Relaxed surfaces of AlHS (R3m)

Miller indices refer to the conventional cell with roughly a = 3.6 Å, c = 13.8 Å. A slab's termination, or an adsorbate's site, needn't be the most stable one. Unless it was free, the lattice is the bulk crystal's, which may come from another functional.

A (0001) slab (3 Al, 3 H and 3 S atoms), relaxed in r2SCAN+rVV10 with the first 3 atoms held:
9
Lattice="3.5853 0 0 -1.7927 3.105 0 0 0 26.7484" pbc="T T F"
S 0 2.07 12.091
Al 0 0 13.084
H 0 0 14.658
S 0 0 6.937
Al 1.793 1.035 7.94
H 1.793 1.035 9.509
S 1.793 1.035 17.232
Al 0 2.07 18.236
H 0 2.07 19.806

A (10-17) slab (18 Al, 18 H and 18 S atoms), relaxed in r2SCAN+rVV10 with the first 24 atoms held:
54
Lattice="7.1707 0 0 -1.7927 8.8778 0 0 0 30.0705" pbc="T T F"
S 1.793 5.34 11.958
S 5.378 5.34 11.958
Al 1.793 7.604 12.343
Al 5.378 7.604 12.343
H 1.793 2.169 12.854
H 5.378 2.169 12.854
S 0 7.874 13.752
S 3.585 7.874 13.752
Al 1.793 1.26 14.138
Al 5.378 1.26 14.138
H 0 4.703 14.648
H 3.585 4.703 14.648
S 0 1.53 15.547
S 3.585 1.53 15.547
Al 0 3.794 15.932
Al 3.585 3.794 15.932
H 1.793 7.237 16.443
H 5.378 7.237 16.443
S 1.793 4.064 17.341
S 5.378 4.064 17.341
Al 1.793 6.328 17.727
Al 5.378 6.328 17.727
H 1.793 0.893 18.237
H 5.378 0.893 18.237
H 2.021 2.994 7.37
H 5.388 3.786 7.489
S 5.272 0.463 8.144
Al 5.335 2.64 8.558
Al 1.995 2.21 8.732
S 0.065 8.871 8.842
H -0.023 5.779 9.214
Al 6.998 0.341 9.41
H 3.633 6.195 9.355
S 0.042 2.728 10.027
S 3.671 2.9 10.151
Al 3.573 5.12 10.509
Al 0.013 4.998 10.573
H 5.037 8.523 11.017
H 1.906 8.555 11.106
S 0.005 6.619 19.099
S 3.58 6.623 19.099
Al 1.83 0.028 19.567
Al 5.348 0.026 19.552
H 5.208 4.503 20.254
H 2.99 3.209 20.663
S -0.006 0.192 20.918
S 3.601 0.116 20.981
H 0.242 3.445 21.087
Al 6.082 4.489 21.56
Al 3.351 2.277 21.896
Al 0.129 2.118 22.152
H -0.494 5.729 22.327
S 5.311 2.801 22.989
S 1.826 2.058 23.483
